Relaxed crystal structures

MnFeSiO5 (Pnnm), relaxed in r2SCAN+U:
{"group": "Pnnm", "cell": {"a": 8.277, "b": 8.299, "c": 5.752}, "sites": [["Mn", "4e", 0, 0, 0.2429], ["Fe", "4g", 0.1297, 0.3595, 0], ["Si", "4g", 0.248, 0.739, 0], ["O", "4g", 0.0778, 0.1288, 0], ["O", "4g", 0.1056, 0.6029, 0], ["O", "4g", 0.4178, 0.6335, 0], ["O", "8h", 0.2372, 0.8511, 0.231]]}

MnAlSiO5 (Pnnm), relaxed in r2SCANh:
{"group": "Pnnm", "cell": {"a": 8.011, "b": 8.09, "c": 5.625}, "sites": [["Mn", "4e", 0, 0, 0.243], ["Al", "4g", 0.1234, 0.3638, 0], ["Si", "4g", 0.251, 0.7442, 0], ["O", "4g", 0.0729, 0.1384, 0], ["O", "4g", 0.105, 0.6013, 0], ["O", "4g", 0.4251, 0.6375, 0], ["O", "8h", 0.2486, 0.8557, 0.2384]]}
